Relaxed surfaces of MgAu7Al2 (I4/mmm)

Miller indices refer to the conventional cell with roughly a = 4.3 Å, c = 19.9 Å. A slab's termination, or an adsorbate's site, needn't be the most stable one. Unless it was free, the lattice is the bulk crystal's, which may come from another functional.

A (116) slab (10 Al, 35 Au and 5 Mg atoms), relaxed in r2SCAN:
50
Lattice="6.0742 0 0 0 13.3306 0 0 0 23.6022" pbc="T T F"
Au 1.465 0.468 7.172
Au 4.609 0.468 7.172
Al 3.037 11.771 7.244
Al 3.037 7.316 7.445
Au 1.653 9.536 7.382
Au 4.421 9.536 7.382
Mg 3.037 2.735 7.482
Au 0 2.807 7.523
Au 1.622 5.155 7.623
Au 4.452 5.155 7.623
Al 0 9.646 9.292
Au 1.519 11.756 9.361
Au 4.555 11.756 9.361
Au 1.449 7.443 9.5
Au 4.625 7.443 9.5
Mg 0 0.831 9.616
Al 0 5.256 9.627
Au 3.037 0.793 9.785
Au 1.551 3.218 9.974
Au 4.524 3.218 9.974
Au 1.49 9.676 11.421
Au 4.585 9.676 11.421
Al 3.037 7.575 11.516
Au 1.503 5.465 11.801
Au 4.571 5.465 11.801
Au 0 12.13 11.801
Mg 3.037 12.13 11.801
Al 3.037 3.355 12.086
Au 1.49 1.254 12.181
Au 4.585 1.254 12.181
Au 1.551 7.713 13.628
Au 4.524 7.713 13.628
Au 3.037 10.137 13.817
Al 0 5.675 13.975
Mg 0 10.1 13.986
Au 1.449 3.487 14.102
Au 4.625 3.487 14.102
Au 1.519 12.505 14.241
Au 4.555 12.505 14.241
Al 0 1.284 14.31
Au 1.622 5.775 15.98
Au 4.452 5.775 15.98
Au 0 8.123 16.079
Mg 3.037 8.196 16.12
Au 1.653 1.395 16.22
Au 4.421 1.395 16.22
Al 3.037 3.614 16.157
Au 1.465 10.462 16.43
Au 4.609 10.462 16.43
Al 3.037 12.49 16.358

A (114) slab (20 Al, 70 Au and 10 Mg atoms), relaxed in r2SCAN:
100
Lattice="11.8663 0 0 -3.1093 11.7438 0 0 0 27.2018" pbc="T T F"
Al 1.735 3.561 7.957
Al 0.18 9.433 7.957
Au 0.195 1.619 8.199
Au -0.564 4.51 8.202
Au -1.36 7.491 8.199
Au -2.119 10.382 8.202
Au 4.177 4.133 8.288
Au 2.622 10.005 8.288
Au 7.522 0.383 8.517
Mg 9.431 2.451 8.522
Au 6.817 3.357 8.502
Au 8.622 5.415 8.52
Au 5.967 6.255 8.517
Mg 7.876 8.323 8.522
Au 5.263 9.229 8.502
Au 7.068 11.287 8.52
Al 5.287 1.441 9.116
Al 3.732 7.313 9.116
Au 2.038 5.367 9.719
Au 0.483 11.239 9.719
Au 2.826 2.173 9.806
Au 1.272 8.044 9.806
Al 1.124 0.267 10.2
Al -0.43 6.139 10.2
Au 10.662 1.241 10.863
Au 9.885 4.163 10.852
Mg 7.11 5.018 10.917
Au 9.107 7.113 10.863
Au 8.33 10.035 10.852
Mg 5.556 10.89 10.917
Au 7.929 2.095 11.038
Au 6.374 7.967 11.038
Au 5.984 0.06 11.306
Au 5.23 2.908 11.336
Au 4.43 5.932 11.306
Au 3.675 8.78 11.336
Al 2.876 3.91 11.773
Al 1.321 9.782 11.773
Au 1.249 1.914 12.272
Au 0.493 4.822 12.262
Au -0.306 7.786 12.272
Au -1.062 10.694 12.262
Al 10.758 2.852 12.902
Al 9.203 8.724 12.902
Au 9.181 0.833 13.343
Au 8.387 3.819 13.346
Au 7.626 6.705 13.343
Au 6.833 9.691 13.346
Mg 6.425 1.701 13.601
Au 5.648 4.637 13.601
Mg 4.87 7.573 13.601
Au 4.093 10.509 13.601
Au 3.669 2.569 13.858
Au 2.908 5.455 13.855
Au 2.114 8.441 13.858
Au 1.353 11.327 13.855
Al 2.092 0.55 14.3
Al 0.537 6.422 14.3
Au -0.265 1.489 14.93
Au -1.064 4.452 14.94
Au -1.82 7.36 14.93
Au -2.619 10.324 14.94
Al 8.42 5.364 15.429
Al 6.865 11.236 15.429
Au 7.62 0.494 15.866
Au 6.865 3.342 15.896
Au 6.066 6.366 15.866
Au 5.311 9.214 15.896
Au 4.921 1.307 16.163
Au 3.366 7.179 16.163
Au 2.188 2.161 16.338
Mg 4.185 4.256 16.284
Au 1.41 5.111 16.35
Au 0.633 8.033 16.338
Mg 2.63 10.128 16.284
Au -0.144 10.983 16.35
Al -0.141 3.135 17.002
Al -1.695 9.007 17.002
Au 10.024 1.23 17.396
Au 8.469 7.102 17.396
Au 9.257 3.908 17.483
Au 7.702 9.779 17.483
Al 7.563 1.961 18.086
Al 6.009 7.833 18.086
Au 6.033 0.045 18.7
Mg 3.419 0.951 18.68
Au 5.328 3.019 18.684
Au 2.673 3.859 18.682
Au 4.478 5.917 18.7
Mg 1.865 6.823 18.68
Au 3.773 8.891 18.684
Au 1.118 9.731 18.682
Au 7.118 5.141 18.914
Au 5.564 11.013 18.914
Au 0.789 1.783 19.003
Au -0.007 4.764 18.999
Au -0.766 7.655 19.003
Au -1.562 10.636 18.999
Al 9.56 5.713 19.245
Al 8.006 11.585 19.245

A (112) slab (16 Al, 56 Au and 8 Mg atoms), relaxed in r2SCAN:
80
Lattice="10.1938 0 0 0 12.1485 0 0 0 25.0266" pbc="T T F"
Au 0.95 7.437 7.349
Au 1.159 4.684 7.359
Au 1.524 2.023 7.646
Au 1.535 10.116 7.581
Au 3.569 8.112 8.026
Au 4.226 10.812 7.982
Au 4.213 1.448 8.062
Au 3.838 4.205 8.077
Au 8.951 5.929 8.092
Mg 9.274 3.046 8.201
Al 5.235 6.285 8.173
Mg 9.29 9.217 8.217
Au 9.516 12.117 8.174
Au 6.782 4.272 8.333
Au 7.084 1.423 8.607
Au 7.052 10.739 8.606
Au 7.091 7.783 8.91
Al 2.172 12.135 8.974
Al 2.348 6.09 9.155
Al 5.179 9.177 9.775
Al 5.295 2.971 9.927
Al 5.267 0.014 9.975
Au 0.426 1.503 10.296
Au 0.428 4.67 10.326
Au 0.442 7.524 10.348
Au 0.51 10.578 10.323
Mg 8.226 6.044 10.888
Mg 8.336 12.079 10.876
Au 3.252 1.494 11.043
Au 8.342 3.107 10.965
Au 3.291 4.431 11.003
Au 3.276 7.724 11.015
Au 3.266 10.642 11.056
Au 8.43 9.076 11.156
Au 6.056 7.641 11.733
Au 6.066 4.49 11.841
Au 6.137 10.538 11.841
Au 6.193 1.551 11.932
Al 1.358 3.045 12.07
Al 1.408 9.083 12.217
Al 4.248 6.091 12.753
Al 4.298 12.128 12.9
Au 9.657 1.474 13.037
Au 9.712 4.636 13.129
Au 9.783 10.683 13.128
Au 9.793 7.532 13.237
Au 7.418 6.096 13.813
Au 2.403 1.531 13.926
Au 2.39 4.532 13.915
Au 2.379 7.449 13.955
Au 2.365 10.743 13.967
Au 7.508 12.067 14.005
Mg 7.513 3.093 14.092
Mg 7.622 9.129 14.081
Au 5.145 4.595 14.648
Au 5.213 7.649 14.623
Au 5.227 10.504 14.644
Au 5.229 1.522 14.674
Al 0.36 0.053 15.042
Al 0.388 3.011 14.995
Al 0.476 5.996 15.196
Al 3.307 9.083 15.815
Al 3.483 3.038 15.996
Au 8.757 7.39 16.059
Au 8.764 1.601 16.361
Au 8.796 4.433 16.362
Au 9.066 10.898 16.632
Au 6.333 3.055 16.796
Mg 6.558 5.955 16.755
Al 0.42 8.888 16.794
Mg 6.574 12.126 16.769
Au 1.442 1.576 16.907
Au 2.087 7.061 16.944
Au 6.896 9.244 16.877
Au 1.817 10.968 16.892
Au 1.429 4.361 16.988
Au 4.131 1.001 17.324
Au 4.12 5.056 17.39
Au 4.705 7.736 17.622
Au 4.496 10.489 17.612

A (101) slab (6 Al, 21 Au and 3 Mg atoms), relaxed in r2SCAN with the first 10 atoms held:
30
Lattice="4.2951 0 0 -2.1476 9.965 0 0 0 26.2689" pbc="T T F"
Au 2.148 3.825 11.354
Al 0 5.284 11.676
Au 2.148 6.697 11.988
Au 0 8.577 12.403
Au 0 0.491 12.818
Al 2.148 1.904 13.129
Au 0 3.363 13.451
Au 0 6.234 14.085
Mg 2.148 8.114 14.5
Au 2.148 0.028 14.915
Al 0.006 6.456 7.507
Au 2.154 5.045 7.558
Au 2.154 7.857 7.677
Au 0.006 9.526 8.322
Au 0.005 1.38 8.645
Al 2.152 2.773 8.813
Au 0.004 4.253 9.227
Au 0.007 7.151 9.95
Mg 2.153 9.039 10.297
Au 2.154 1.012 10.754
Au 2.149 2.84 15.567
Al 0.001 4.304 15.892
Au 2.148 5.716 16.03
Au -0.003 7.624 16.438
Au 2.143 9.558 17.114
Al 2.145 0.991 17.451
Au -0.003 2.43 17.655
Au -0.002 5.242 18.277
Mg 2.143 7.005 18.526
Au -0.007 8.74 18.932

A (103) slab (12 Al, 42 Au and 6 Mg atoms), relaxed in r2SCAN:
60
Lattice="8.5903 0 0 -2.1476 11.6704 0 0 0 25.0639" pbc="T T F"
Au 0.009 8.027 7.502
Au 0.014 5.33 7.851
Au 4.305 5.465 8.19
Au 2.156 1.602 8.343
Au 6.436 1.615 8.363
Au 6.417 9.527 8.431
Au 2.183 9.511 8.46
Al 0.005 2.921 8.655
Al 4.294 2.959 8.718
Al -0.004 10.758 8.818
Mg 6.552 6.833 8.945
Al 4.303 10.775 8.948
Mg 2.057 6.822 8.964
Au 2.126 4.128 9.642
Au 6.475 4.145 9.637
Au 4.292 0.408 9.716
Au -0.003 0.429 9.771
Au 4.309 8.306 9.91
Au 0.001 8.511 10.265
Au 0.008 5.682 10.889
Au 4.287 5.641 11.016
Au -0.008 2.881 11.297
Au 4.317 2.853 11.339
Au -0.056 11.023 11.531
Au 4.344 10.927 11.568
Au 6.457 7.354 11.84
Au 2.133 7.36 11.857
Al 4.301 0.437 12.281
Al -0.008 0.568 12.461
Mg 2.148 4.557 12.532
Mg 6.443 4.557 12.532
Al 4.303 8.545 12.603
Al -0.006 8.677 12.783
Au 2.162 1.754 13.207
Au 6.428 1.76 13.224
Au 2.203 9.762 13.533
Au 6.394 9.857 13.496
Au -0.022 6.261 13.725
Au 4.303 6.233 13.767
Au 0.009 3.473 14.048
Au 4.287 3.432 14.175
Au 4.294 0.603 14.799
Au -0.014 0.808 15.154
Au 0.004 8.706 15.348
Au 4.298 8.685 15.293
Au 2.169 4.986 15.422
Au 6.41 4.968 15.427
Mg 2.238 2.292 16.1
Mg 6.334 2.281 16.119
Al 6.435 10.009 16.116
Al 2.152 10.026 16.246
Al 0.001 6.155 16.346
Al 4.29 6.193 16.409
Au -0.035 11.273 16.604
Au 4.321 11.257 16.633
Au 2.139 7.512 16.721
Au 6.45 7.499 16.701
Au -0.01 3.649 16.874
Au 4.281 3.784 17.213
Au 4.286 1.087 17.562

A (105) slab (16 Al, 56 Au and 8 Mg atoms), relaxed in r2SCAN with the first 30 atoms held:
80
Lattice="8.5903 0 0 -2.1476 14.491 0 0 0 25.8884" pbc="T T F"
Al 2.148 0.673 11.116
Al 6.443 0.673 11.116
Au 0 6.833 11.518
Au 4.295 6.833 11.518
Au 0 9.717 11.502
Au 4.295 9.717 11.502
Au 0 12.601 11.486
Au 4.295 12.601 11.486
Al 0 4.27 11.888
Al 4.295 4.27 11.888
Au 0 1.676 12.223
Au 4.295 1.676 12.223
Mg 2.148 8.126 12.944
Mg 6.443 8.126 12.944
Au 2.148 11.01 12.928
Au 6.443 11.01 12.928
Au 2.148 5.242 12.96
Au 6.443 5.242 12.96
Au 2.148 0.084 13.665
Au 6.443 0.084 13.665
Al 0 11.981 14
Al 4.295 11.981 14
Au 0 3.65 14.402
Au 4.295 3.65 14.402
Au 0 6.534 14.386
Au 4.295 6.534 14.386
Au 0 9.418 14.371
Au 4.295 9.418 14.371
Al 0 1.088 14.772
Al 4.295 1.088 14.772
Au 6.442 11.427 7.54
Mg 6.434 14.159 7.508
Au 0.002 2.391 7.619
Al 2.14 3.571 8.295
Al 6.451 3.581 8.27
Au 2.166 6.164 8.334
Au 6.422 6.16 8.296
Au 2.259 1.033 8.516
Au 6.326 1.044 8.522
Au -0.046 9.947 8.594
Au 4.33 9.954 8.606
Au 0.063 12.719 8.582
Au 4.232 12.726 8.583
Al -0.001 7.394 8.933
Al 4.294 7.399 8.959
Au 4.298 4.594 9.242
Au -0.005 4.724 9.349
Au 2.14 8.527 9.937
Mg 2.149 11.297 9.925
Au 2.146 14.14 9.928
Au 6.445 8.372 10.071
Mg 6.44 11.223 10.164
Au 6.443 14.073 10.258
Au 6.43 3.238 10.84
Au 2.16 3.23 10.852
Au 2.161 13.014 15.048
Au 6.431 13.021 15.037
Au 2.148 2.178 15.63
Mg 2.151 5.028 15.724
Au 2.145 7.88 15.817
Au 6.444 2.111 15.96
Mg 6.441 4.954 15.964
Au 6.451 7.724 15.952
Au 0.005 11.527 16.54
Au 4.292 11.657 16.647
Al 4.297 8.852 16.929
Al 0.001 8.858 16.955
Au -0.063 3.533 17.306
Au 4.358 3.525 17.305
Au 0.046 6.304 17.295
Au 4.261 6.297 17.282
Au 4.412 0.716 17.367
Au 8.479 0.728 17.373
Au 2.168 10.091 17.593
Au 6.424 10.087 17.554
Al 2.139 12.67 17.618
Al 6.45 12.68 17.594
Au 2.148 4.824 18.349
Au -0.002 13.86 18.27
Mg 2.156 2.092 18.38

A (100) slab (10 Al, 35 Au and 5 Mg atoms), relaxed in r2SCAN:
50
Lattice="4.2951 0 0 0 19.4617 0 0 0 22.9103" pbc="T T F"
Au 2.148 8.224 6.4
Au 2.148 11.237 6.4
Al 0 6.975 7.021
Al 0 12.486 7.021
Mg 0 0 7.334
Au 0 9.731 7.345
Au 2.148 1.6 7.36
Au 2.148 5.576 7.369
Au 2.148 13.885 7.369
Au 2.148 17.862 7.36
Al 2.148 3.546 9.083
Au 0 4.988 9.129
Au 0 14.474 9.129
Al 2.148 15.916 9.083
Mg 2.148 9.731 9.227
Au 0 2.058 9.368
Au 0 7.829 9.421
Au 0 11.632 9.421
Au 0 17.404 9.368
Au 2.148 0 9.712
Mg 0 0 11.455
Au 2.148 2.184 11.455
Au 2.148 4.899 11.455
Al 0 6.25 11.455
Au 2.148 7.783 11.455
Au 0 9.731 11.455
Au 2.148 11.679 11.455
Al 0 13.212 11.455
Au 2.148 14.563 11.455
Au 2.148 17.277 11.455
Au 2.148 0 13.198
Au 0 2.058 13.542
Au 0 7.829 13.489
Au 0 11.632 13.489
Au 0 17.404 13.542
Mg 2.148 9.731 13.683
Al 2.148 3.546 13.827
Au 0 4.988 13.781
Au 0 14.474 13.781
Al 2.148 15.916 13.827
Au 2.148 5.576 15.541
Au 2.148 13.885 15.541
Mg 0 0 15.577
Au 2.148 1.6 15.55
Au 0 9.731 15.565
Au 2.148 17.862 15.55
Al 0 6.975 15.889
Al 0 12.486 15.889
Au 2.148 8.224 16.51
Au 2.148 11.237 16.51
